Relaxed surfaces of PdO2 (Pnnm)

Miller indices refer to the conventional cell with roughly a = 4.4 Å, b = 4.5 Å, c = 3.1 Å. A slab's termination, or an adsorbate's site, needn't be the most stable one. Unless it was free, the lattice is the bulk crystal's, which may come from another functional.

A (110) slab (20 O and 10 Pd atoms), relaxed in r2SCAN with the first 12 atoms held:
30
Lattice="3.0921 0 0 0 6.3676 0 0 0 29.3068" pbc="T T F"
O 0 3.523 11.867
O 0 6.057 12.615
O 1.546 1.983 13.508
Pd 1.546 0.017 13.833
Pd 0 3.201 13.833
O 1.546 4.419 14.159
O 0 0.345 15.051
O 0 2.879 15.799
O 1.546 5.172 16.691
Pd 0 0.023 17.017
Pd 1.546 3.207 17.017
O 1.546 1.241 17.342
O 1.546 1.971 7.026
O 1.546 4.482 7.194
Pd 0 3.206 7.385
Pd 1.546 0.051 7.488
O 0 0.351 8.651
O 0 3.032 9.412
O 1.546 5.161 10.27
Pd 0 0.015 10.634
Pd 1.546 3.206 10.654
O 1.546 1.239 10.954
O 0 3.604 18.22
O 0 6.005 19.006
O 1.546 1.956 19.697
Pd 1.546 0.061 20.218
Pd 0 3.096 20.205
O 1.546 4.348 20.709
O 0 0.599 21.51
O 0 1.89 21.9

A (101) slab (20 O and 10 Pd atoms), relaxed in r2SCAN:
30
Lattice="4.4985 0 0 0 5.4654 0 0 0 25.7924" pbc="T T F"
O 3.724 0.092 7.039
O 3.023 2.825 7.039
Pd 4.393 1.723 7.814
Pd 2.354 4.456 7.814
O 1.568 0.755 8.452
O 0.681 3.488 8.452
O 3.865 1.707 9.717
O 2.883 4.44 9.717
Pd 2.238 0.763 10.336
Pd 0.012 3.496 10.336
O 1.622 2.538 11.002
O 0.627 5.271 11.002
O 2.876 0.739 12.239
O 3.872 3.472 12.239
Pd 2.249 2.515 12.896
Pd 0 5.248 12.896
O 0.627 1.559 13.553
O 1.622 4.292 13.553
O 2.876 2.493 14.791
O 3.872 5.225 14.791
Pd 4.487 1.535 15.457
Pd 2.261 4.268 15.457
O 1.616 0.591 16.075
O 0.634 3.323 16.075
O 3.818 1.543 17.34
O 2.93 4.276 17.34
Pd 2.144 0.575 17.978
Pd 0.105 3.308 17.978
O 1.475 2.206 18.754
O 0.774 4.939 18.754

A (111) slab (40 O and 20 Pd atoms), relaxed in r2SCAN:
60
Lattice="5.4587 0 0 1.9557 10.3543 0 0 0 25.3707" pbc="T T F"
O 4.79 2.173 7.819
Pd 0.397 0.572 7.911
O 1.981 1.834 7.948
O 6.324 7.214 7.956
O 5.9 10.079 8.126
O 3.63 6.856 8.15
Pd 0.829 3.496 8.317
O 2.197 4.776 8.279
Pd 4.857 8.329 8.38
O 4.852 4.728 8.549
O 3.179 9.366 8.563
Pd 3.514 1.374 9.186
Pd 2.04 6.461 9.275
O 5.952 3.022 10.204
O 3.22 3.112 10.171
O 1.635 8.18 10.285
O 4.364 8.195 10.305
Pd 4.652 4.524 10.466
Pd 2.965 9.613 10.526
O 2.299 0.754 10.643
O 6.043 5.947 10.635
O 4.969 0.607 10.678
O 3.285 5.889 10.732
Pd 1.912 2.516 11.529
Pd 5.714 7.668 11.602
O 1.561 4.28 12.422
O 4.291 4.313 12.423
O 5.326 9.434 12.477
O 2.613 9.534 12.489
Pd 4.685 0.547 12.685
Pd 2.934 5.724 12.685
O 3.254 1.914 12.881
O 0.541 2.014 12.894
O 1.576 7.135 12.948
O 4.306 7.168 12.949
Pd 5.612 3.78 13.769
Pd 3.955 8.932 13.842
O 2.582 5.559 14.639
O 1.612 0.34 14.727
O 4.401 0.487 14.693
O 5.283 5.501 14.736
Pd 2.903 1.835 14.844
Pd 6.674 6.925 14.905
O 1.503 3.253 15.065
O 4.232 3.269 15.086
O 2.647 8.337 15.2
O 5.373 8.426 15.166
Pd 3.827 4.987 16.096
Pd 2.353 10.074 16.185
O 2.688 2.082 16.807
O 6.474 6.72 16.822
Pd 1.01 3.12 16.991
O 3.67 6.672 17.092
Pd 5.038 7.952 17.054
O 5.426 1.369 17.244
O 2.237 4.592 17.22
O 5.002 4.234 17.415
O 3.886 9.615 17.423
Pd 3.514 0.521 17.459
O 6.536 9.275 17.552

A (120) slab (48 O and 24 Pd atoms), relaxed in r2SCAN:
72
Lattice="3.0921 0 0 0 20.147 0 0 0 26.3551" pbc="T T F"
O 1.546 18.84 7.284
Pd 1.546 0.666 7.512
O 1.546 9.197 7.727
O 0 4.498 7.991
Pd 0 17.758 8.01
O 0 1.748 8.073
O 1.546 6.812 8.135
O 1.546 16.508 8.111
Pd 0 8.074 8.15
O 0 14.005 8.284
O 0 12.654 8.355
Pd 1.546 5.062 9.082
Pd 1.546 14.926 9.317
O 0 18.708 9.829
O 1.546 3.301 10.01
O 1.546 0.756 10.105
Pd 0 2.047 10.056
O 0 5.772 10.143
O 0 8.463 10.077
O 1.546 10.89 10.178
Pd 0 12.172 10.333
O 0 15.824 10.263
O 1.546 13.393 10.501
Pd 1.546 19.124 11.057
Pd 1.546 9.132 11.153
O 0 2.315 12.011
O 1.546 17.403 12.039
O 1.546 4.833 12.119
Pd 0 6.094 12.105
O 1.546 7.354 12.058
O 0 19.778 12.144
O 0 9.759 12.25
Pd 0 16.154 12.248
O 0 12.294 12.348
O 1.546 14.911 12.444
Pd 1.546 3.06 13.022
Pd 1.546 13.083 13.333
O 1.546 1.233 13.911
O 0 3.85 14.007
O 0 6.385 14.105
Pd 0 20.137 14.107
O 1.546 11.311 14.236
O 0 16.513 14.211
O 1.546 8.79 14.297
Pd 0 10.049 14.25
O 0 13.829 14.344
O 1.546 18.888 14.317
Pd 1.546 7.011 15.202
Pd 1.546 17.166 15.298
O 1.546 2.751 15.854
Pd 0 3.972 16.022
O 0 0.32 16.092
O 1.546 5.254 16.177
O 0 10.371 16.212
O 1.546 15.387 16.25
O 0 7.681 16.278
O 1.546 12.843 16.345
Pd 0 14.097 16.299
O 0 17.582 16.527
Pd 1.546 1.218 17.038
Pd 1.546 11.082 17.273
O 0 3.49 18.001
O 0 2.139 18.071
Pd 0 8.07 18.205
O 1.546 9.331 18.22
O 1.546 19.783 18.244
O 0 14.396 18.283
Pd 0 18.532 18.346
O 0 11.646 18.364
O 1.546 6.947 18.629
Pd 1.546 15.478 18.843
O 1.546 17.451 19.071

A (120) slab (48 O and 24 Pd atoms), relaxed in r2SCAN:
72
Lattice="3.0921 0 0 0 20.147 0 0 0 26.3551" pbc="T T F"
O 1.546 18.796 7.246
Pd 1.546 0.591 7.578
O 1.546 9.213 7.711
O 0 4.522 7.986
Pd 0 17.726 7.99
O 0 1.736 8.078
O 1.546 6.831 8.132
Pd 0 8.093 8.145
O 1.546 16.478 8.103
O 0 13.99 8.29
O 0 12.639 8.359
Pd 1.546 5.078 9.076
Pd 1.546 14.913 9.321
O 0 18.702 9.822
Pd 0 2.057 10.05
O 1.546 3.311 9.997
O 1.546 0.762 10.102
O 0 5.778 10.143
O 0 8.471 10.075
O 1.546 10.882 10.179
Pd 0 12.164 10.338
O 0 15.815 10.263
O 1.546 13.383 10.508
Pd 1.546 19.123 11.053
Pd 1.546 9.13 11.157
O 0 2.323 12.008
O 1.546 17.401 12.035
O 1.546 4.834 12.116
Pd 0 6.095 12.105
O 1.546 7.354 12.06
O 0 19.777 12.142
Pd 0 16.152 12.249
O 0 9.756 12.252
O 0 12.29 12.352
O 1.546 14.909 12.448
Pd 1.546 3.063 13.02
Pd 1.546 13.081 13.335
O 1.546 1.234 13.908
O 0 3.854 14.003
O 0 6.388 14.103
Pd 0 20.138 14.106
Pd 0 10.049 14.25
O 1.546 11.31 14.239
O 0 16.514 14.213
O 1.546 8.79 14.295
O 0 13.821 14.347
O 1.546 18.889 14.32
Pd 1.546 7.014 15.198
Pd 1.546 17.168 15.303
O 1.546 2.761 15.847
Pd 0 3.98 16.017
O 0 0.328 16.092
O 1.546 5.261 16.177
O 0 10.366 16.212
O 0 7.673 16.28
Pd 0 14.086 16.305
O 1.546 15.382 16.253
O 1.546 12.832 16.358
O 0 17.588 16.533
Pd 1.546 1.23 17.035
Pd 1.546 11.065 17.279
O 0 3.504 17.996
O 0 2.154 18.065
Pd 0 8.05 18.21
O 1.546 9.313 18.223
O 0 14.407 18.277
O 1.546 19.813 18.252
O 0 11.621 18.369
Pd 0 18.565 18.365
O 1.546 6.931 18.644
Pd 1.546 15.553 18.777
O 1.546 17.495 19.109

A (110) slab (20 O and 10 Pd atoms), relaxed in r2SCAN:
30
Lattice="3.0921 0 0 0 6.3676 0 0 0 29.4506" pbc="T T F"
O 0 0.092 7.097
O 1.546 2.137 7.988
O 1.546 4.556 8.204
Pd 1.546 0.17 8.317
Pd 0 3.333 8.381
O 0 0.377 9.564
O 0 2.989 10.322
O 1.546 5.189 11.16
Pd 0 0.052 11.518
Pd 1.546 3.239 11.557
O 1.546 1.266 11.858
O 0 3.533 12.772
O 0 6.071 13.495
O 1.546 1.982 14.402
Pd 1.546 0.017 14.725
Pd 0 3.201 14.725
O 1.546 4.42 15.049
O 0 0.331 15.956
O 0 2.869 16.679
O 1.546 5.136 17.593
Pd 1.546 3.163 17.894
Pd 0 6.35 17.932
O 1.546 1.213 18.29
O 0 3.413 19.129
O 0 6.025 19.887
Pd 0 3.07 21.07
Pd 1.546 6.232 21.134
O 1.546 1.846 21.247
O 1.546 4.265 21.463
O 0 6.31 22.354

A (011) slab (20 O and 10 Pd atoms), relaxed in r2SCAN:
30
Lattice="4.5066 0 0 0 5.4587 0 0 0 26.3069" pbc="T T F"
O 3.222 2.493 7.184
O 3.538 5.222 7.184
Pd 2.373 1.027 8.062
Pd 4.387 3.756 8.062
O 0.954 2.225 8.858
O 1.299 4.954 8.858
O 3.388 0.595 9.72
O 3.372 3.325 9.72
Pd 0.01 1.955 10.599
Pd 2.243 4.684 10.599
O 1.093 0.558 11.513
O 1.161 3.288 11.513
O 3.426 1.606 12.241
O 3.334 4.336 12.241
Pd 0 0.204 13.153
Pd 2.253 2.934 13.153
O 1.172 1.531 14.066
O 1.081 4.261 14.066
O 3.346 2.579 14.794
O 3.414 5.309 14.794
Pd 2.264 1.183 15.708
Pd 4.496 3.913 15.708
O 1.135 2.542 16.587
O 1.118 5.272 16.587
O 3.207 0.913 17.449
O 3.553 3.642 17.449
Pd 0.119 2.111 18.245
Pd 2.134 4.84 18.245
O 0.969 0.645 19.123
O 1.285 3.374 19.123

A (221) slab (64 O and 32 Pd atoms), relaxed in r2SCAN:
96
Lattice="6.3676 0 0 0.0115 13.9112 0 0 0 25.6027" pbc="T T F"
O 1.581 1.941 7.369
O 3.764 3.461 7.518
O 0.031 10.274 7.528
O 4.343 8.5 7.605
O 5.469 1.388 7.763
Pd 0.824 0.232 7.879
Pd 3.488 1.589 7.903
O 1.791 8.309 7.861
Pd 6.244 8.374 7.979
O 2.73 13.541 8.165
O 6.08 6.48 8.255
Pd 0.194 2.885 8.5
Pd 3.069 9.587 8.561
O 1.329 4.427 8.884
O 3.447 6.126 8.885
O 4.26 11.181 8.893
O 6.171 12.929 8.89
Pd 3.314 4.218 9.269
Pd 6.234 11.037 9.302
O 1.837 10.974 9.414
O 2.868 2.263 9.644
O 5.255 4.023 9.573
O 5.918 9.13 9.728
Pd 0.053 5.577 9.927
Pd 3.068 12.473 9.879
O 4.32 0.082 10.331
O 0.306 1.85 10.292
O 3.46 8.816 10.302
O 1.255 7.104 10.357
Pd 3.209 6.868 10.668
Pd 6.28 13.797 10.702
O 1.899 13.681 10.932
O 5.168 6.704 10.98
O 2.855 4.978 11.069
O 5.947 11.892 11.117
Pd 3.148 1.291 11.363
Pd 6.365 8.23 11.42
O 0.343 4.607 11.708
O 3.428 11.556 11.669
O 4.407 2.811 11.78
O 1.185 9.788 11.787
Pd 0.011 2.675 12.095
Pd 3.14 9.639 12.097
O 1.971 2.531 12.388
O 5.114 9.468 12.396
O 6.055 0.753 12.495
O 2.842 7.702 12.464
Pd 3.209 4.048 12.784
Pd 6.337 10.99 12.819
O 3.479 0.373 13.108
O 0.336 7.336 13.139
O 4.432 5.57 13.207
O 1.207 12.506 13.215
Pd 0.038 5.399 13.506
Pd 3.167 12.362 13.508
O 1.993 5.25 13.816
O 5.139 12.226 13.823
O 6.118 3.481 13.934
O 2.835 10.431 13.895
Pd 3.181 6.807 14.183
Pd 0.03 13.747 14.24
O 3.599 3.145 14.486
O 0.323 10.06 14.534
O 4.378 8.333 14.623
O 1.279 1.357 14.67
Pd 3.266 1.241 14.9
Pd 6.336 8.169 14.935
O 1.923 7.933 15.246
O 5.215 1.044 15.272
O 6.085 6.221 15.3
O 2.872 13.187 15.311
Pd 0.11 2.564 15.724
Pd 3.125 9.46 15.675
O 3.628 5.908 15.874
O 4.291 11.015 16.03
O 0.311 12.775 15.959
O 1.341 4.064 16.188
Pd 3.311 4 16.301
Pd 6.232 10.82 16.334
O 3.375 2.109 16.713
O 5.286 3.857 16.709
O 6.099 8.911 16.717
O 1.849 10.611 16.719
Pd 0.109 5.45 17.042
Pd 2.984 12.153 17.103
O 3.466 8.558 17.348
O 0.448 1.497 17.438
Pd 3.302 6.664 17.623
Pd 2.342 0.895 17.724
O 1.387 6.728 17.742
Pd 6.058 13.448 17.7
O 4.077 13.649 17.839
O 5.203 6.538 17.998
O 3.147 4.764 18.075
O 5.782 11.577 18.084
O 1.597 13.097 18.234

A (212) slab (72 O and 36 Pd atoms), relaxed in r2SCAN:
108
Lattice="9.5135 0 0 -2.01 10.7444 0 0 0 25.3187" pbc="T T F"
O 1.957 6.958 7.249
O 2.451 1.425 7.403
O 1.87 9.777 7.446
O 3.115 4.453 7.504
Pd 0.698 0.477 7.761
O -0.062 2.245 7.791
Pd 1.64 3.308 7.866
Pd 0.734 8.277 7.871
O -0.707 7.018 7.994
O 0.463 4.772 8.3
O -0.716 9.538 8.344
O 8.288 0.013 8.41
Pd 4.051 0.691 8.384
Pd 3.242 6.159 8.392
O 6.076 7.804 8.418
O 6.921 2.424 8.466
O 7.223 5.197 8.585
Pd 5.915 3.901 9.034
Pd 5.017 9.288 8.994
O 4.313 2.573 9.163
O 3.426 8.02 9.2
O 5.741 0.09 9.387
Pd 8.407 1.725 9.462
O 4.758 5.475 9.457
Pd 7.482 6.94 9.459
O 1.648 3.03 9.817
O 0.742 8.362 9.866
O 3.132 0.512 10.089
O 2.192 5.933 10.074
Pd 0.623 4.711 10.233
Pd -0.384 9.961 10.269
O 8.536 3.511 10.373
O 7.587 8.756 10.394
O 0.439 0.803 10.645
O -0.517 6.251 10.656
Pd 3.228 2.378 10.824
Pd 2.306 7.766 10.85
O 5.903 3.828 10.998
O 4.968 9.254 10.97
O 7.394 1.376 11.17
O 6.379 6.736 11.158
Pd 5.881 0.123 11.399
Pd 4.864 5.48 11.424
O 3.322 4.206 11.622
O 2.353 9.592 11.639
O 4.758 1.688 11.908
O 3.825 7.096 11.905
Pd 7.482 3.187 12.015
Pd 6.504 8.543 12.017
O 0.71 4.671 12.247
O -0.27 10.053 12.261
O 2.146 2.158 12.491
O 1.18 7.512 12.495
Pd 0.62 0.895 12.659
Pd -0.385 6.267 12.659
O 7.563 5.022 12.824
O 6.597 10.377 12.827
O 9.012 2.482 13.058
O 8.033 7.864 13.072
Pd 2.239 3.992 13.301
Pd 1.261 9.348 13.303
O 5.995 0.103 13.411
O 4.918 5.439 13.414
O 6.389 2.943 13.68
O 5.421 8.329 13.697
Pd 4.872 1.668 13.92
Pd 3.879 7.055 13.895
O 3.359 0.414 14.149
O 2.364 5.799 14.16
O 3.774 3.281 14.348
O 2.84 8.706 14.321
Pd 6.437 4.769 14.469
Pd 5.514 10.157 14.495
O 0.8 0.987 14.673
O -0.253 6.284 14.663
O 1.156 3.779 14.925
O 0.207 9.023 14.946
Pd -0.387 2.574 15.049
Pd -1.394 7.824 15.085
O 7.621 1.278 15.23
O 6.551 6.602 15.245
O 8.001 4.173 15.452
O 7.095 9.505 15.502
Pd 2.346 0.065 15.857
O 5.012 1.701 15.931
Pd 1.261 5.595 15.859
O 3.985 7.06 15.862
O 5.317 4.515 16.119
O 4.43 9.962 16.156
Pd 3.726 3.247 16.325
Pd 2.828 8.634 16.285
O 1.52 7.338 16.734
Pd 6.702 1.099 16.935
O 2.465 1.777 16.908
O 2.667 4.73 16.901
Pd 5.501 6.376 16.927
O 1.822 10.111 16.852
O -0.055 2.997 16.975
O -1.233 7.763 17.019
O -0.063 5.517 17.325
Pd 8.009 4.258 17.447
Pd 7.102 9.227 17.452
O -0.709 10.29 17.528
Pd 0.541 1.314 17.557
O 5.628 8.082 17.815
O 8.302 0.366 17.916
O 6.873 2.757 17.872
O 6.786 5.577 18.07

A (122) slab (36 O and 18 Pd atoms), relaxed in r2SCAN with the first 23 atoms held:
54
Lattice="5.4587 0 0 -1.7515 9.3666 0 0 0 25.2956" pbc="T T F"
Pd 1.956 1.386 10.846
O 0.561 4.922 10.799
O 3.29 4.855 10.818
O 1.599 7.218 10.892
O -1.13 7.284 10.873
Pd 2.934 8.585 11.459
O 3.29 0.519 12.044
O 0.561 0.585 12.025
O 1.599 2.881 12.118
O 4.329 2.948 12.099
Pd 0.204 6.416 12.072
Pd 2.934 4.248 12.685
Pd 0.204 2.08 13.298
O 1.538 5.549 13.27
O 4.268 5.615 13.251
O -0.152 7.911 13.344
O 2.577 7.977 13.326
Pd 1.182 9.278 13.911
O 1.538 1.212 14.496
O 4.268 1.278 14.477
Pd 3.911 7.11 14.524
O -0.152 3.574 14.57
O 2.577 3.641 14.552
O 2.684 1.691 7.131
O -1.202 9.151 7.193
O 0.073 1.028 7.337
Pd 1.319 2.791 7.824
O 2.255 4.542 8.017
Pd 4.164 5.353 8.03
O -0.425 3.688 8.229
O 0.309 6.577 8.316
O 3.063 6.933 8.336
Pd 3.773 0.728 8.36
Pd -0.89 8.098 8.982
Pd 1.82 5.829 9.511
O 0.56 9.315 9.516
O 0.67 2.207 9.67
O 3.352 2.221 9.673
O 3.254 9.315 9.683
Pd 4.738 3.512 10.24
Pd 1.212 4.899 15.113
O 2.623 6.18 15.736
O -0.119 6.295 15.656
Pd 3.882 2.753 15.823
O 0.853 8.852 15.814
O 3.686 8.427 16.063
Pd 1.114 0.745 16.344
O 2.36 2.075 16.897
Pd 2.006 7.724 16.918
O 5.049 1.687 16.955
O 1.047 4.31 16.97
O 3.764 4.158 17.175
Pd -0.411 5.482 17.426
O 0.776 6.888 18.048

A (100) slab (12 O and 6 Pd atoms), relaxed in r2SCAN:
18
Lattice="3.0921 0 0 0 4.4985 0 0 0 27.731" pbc="T T F"
O 1.546 4.045 7.178
Pd 0 4.497 8.279
O 0 2.793 9.303
O 1.546 0.595 9.381
Pd 1.546 2.221 10.483
O 0 1.616 11.584
O 1.546 3.853 11.648
Pd 0 4.493 12.739
O 1.546 0.625 13.831
O 0 2.875 13.9
Pd 1.546 2.244 14.992
O 0 1.604 16.083
O 1.546 3.865 16.147
Pd 0 4.471 17.248
O 1.546 0.543 18.428
O 0 2.844 18.35
Pd 1.546 2.247 19.452
O 0 1.796 20.553

A (120) slab (24 O and 12 Pd atoms), relaxed in r2SCAN with the first 12 atoms held:
36
Lattice="3.0921 0 0 0 10.0735 0 0 0 25.4251" pbc="T T F"
Pd 1.546 9.076 11.165
O 0 2.339 12.126
O 1.546 7.314 12.095
O 1.546 4.797 12.248
Pd 0 6.056 12.171
O 0 9.772 12.217
Pd 1.546 3.035 13.178
O 1.546 1.273 14.108
O 0 6.372 14.138
Pd 0 0.015 14.184
O 0 3.731 14.229
O 1.546 8.829 14.26
O 1.546 8.934 7.302
Pd 1.546 0.8 7.57
Pd 0 7.865 8.043
O 0 4.397 8.103
O 1.546 6.648 8.134
O 0 1.84 8.195
Pd 1.546 4.993 9.18
O 0 8.662 9.938
O 1.546 0.773 10.202
Pd 0 2.054 10.18
O 1.546 3.297 10.163
O 0 5.77 10.209
Pd 1.546 7.038 15.229
O 1.546 2.772 16.077
O 0 0.335 16.185
Pd 0 3.988 16.224
O 1.546 5.298 16.299
O 0 7.746 16.286
Pd 1.546 1.177 17.175
O 0 2.083 18.233
O 0 3.434 18.207
Pd 0 8.269 18.208
O 1.546 9.56 18.247
O 1.546 7.157 18.647

A (122) slab (72 O and 36 Pd atoms), relaxed in r2SCAN:
108
Lattice="5.4587 0 0 1.9557 18.7331 0 0 0 25.3143" pbc="T T F"
O 2.342 0.532 7.244
O 7.008 18.44 7.593
O 4.661 11.512 7.749
O 0.904 2.74 7.76
Pd 3.331 17.837 7.778
O 3.728 2.303 7.878
O 2.806 9.797 7.908
O 2.117 10.933 7.955
O 5.933 8.792 8.121
Pd 3.325 12.698 8.373
Pd 6.13 15.268 8.44
Pd 4.886 3.671 8.501
O 4.251 14.477 8.504
Pd 2.307 6.213 8.643
O 5.892 5.381 8.695
O 1.551 13.614 8.702
Pd 2.123 1.686 8.818
O 5.03 16.909 8.752
O 2.323 16.441 8.882
O 3.132 4.565 8.972
O 3.959 7.303 8.998
O 1.13 7.929 8.985
Pd 5.781 10.593 9.044
Pd 6.599 18.096 9.476
Pd 2.875 8.838 9.699
O 0.604 0.699 10.002
Pd 3.855 15.758 10.032
O 3.324 0.647 10.093
Pd 5.435 6.585 10.213
O 2.696 12.2 10.228
O 5.342 12.215 10.199
O 1.626 2.965 10.307
O 4.366 2.995 10.308
O 4.382 9.912 10.27
O 1.57 10.045 10.46
Pd 6.731 13.512 10.704
Pd 2.942 4.282 10.925
O 5.294 14.909 11.191
O 2.581 14.915 11.261
O 3.54 17.287 11.32
O 6.275 17.361 11.329
Pd 0.238 2.093 11.411
O 1.475 5.575 11.451
O 4.274 5.624 11.504
Pd 3.981 11.421 11.478
O 2.559 7.963 11.559
O 5.223 7.969 11.642
Pd 4.902 18.633 11.959
Pd 1.186 9.252 12.223
O 1.556 1.178 12.546
Pd 2.185 16.47 12.511
O 4.263 1.281 12.565
O 3.505 12.961 12.614
O 6.263 13.01 12.575
O 5.311 3.572 12.749
O 2.566 10.625 12.701
O 5.267 10.576 12.74
O 2.559 3.675 12.769
Pd 3.886 7.116 12.803
Pd 4.886 14.334 13.092
Pd 1.169 4.953 13.356
O 6.307 15.617 13.673
Pd 2.09 12.164 13.837
O 3.512 15.623 13.755
O 7.256 17.962 13.811
Pd 3.878 2.76 13.904
O 4.597 18.011 13.863
O 5.255 6.224 13.985
O 2.531 6.298 13.994
O 3.49 8.671 14.054
O 6.236 8.677 14.124
Pd 1.174 0.571 14.389
Pd 4.799 10.074 14.611
O 4.501 13.541 14.855
O 2.49 1.888 15.007
O 5.209 1.858 15.006
O 1.689 13.674 15.044
O 3.375 11.386 15.086
O 6.188 11.371 15.116
Pd 6.095 17.001 15.101
O 0.791 4.206 15.222
O 3.512 4.154 15.312
Pd 2.217 7.828 15.282
Pd 3.196 14.748 15.615
Pd 4.931 5.489 15.838
O 0.984 0.288 16.342
Pd 5.749 12.992 16.271
O 4.942 15.657 16.329
O 2.113 16.283 16.316
O 3.748 7.145 16.433
Pd 1.993 3.167 16.496
O 1.042 6.677 16.562
O 4.52 9.971 16.613
O 5.638 18.205 16.619
Pd 3.764 17.373 16.672
Pd 4.688 1.182 16.813
O 1.82 9.108 16.81
Pd 5.4 8.317 16.874
Pd 2.746 10.888 16.941
O 5.597 14.793 17.193
O 0.387 2.55 17.436
O 3.954 12.653 17.359
O 3.265 13.789 17.407
Pd 2.74 5.748 17.536
O 3.212 2.113 17.554
O 1.411 12.074 17.565
O 4.522 5.145 17.721
O 1.773 4.321 18.07
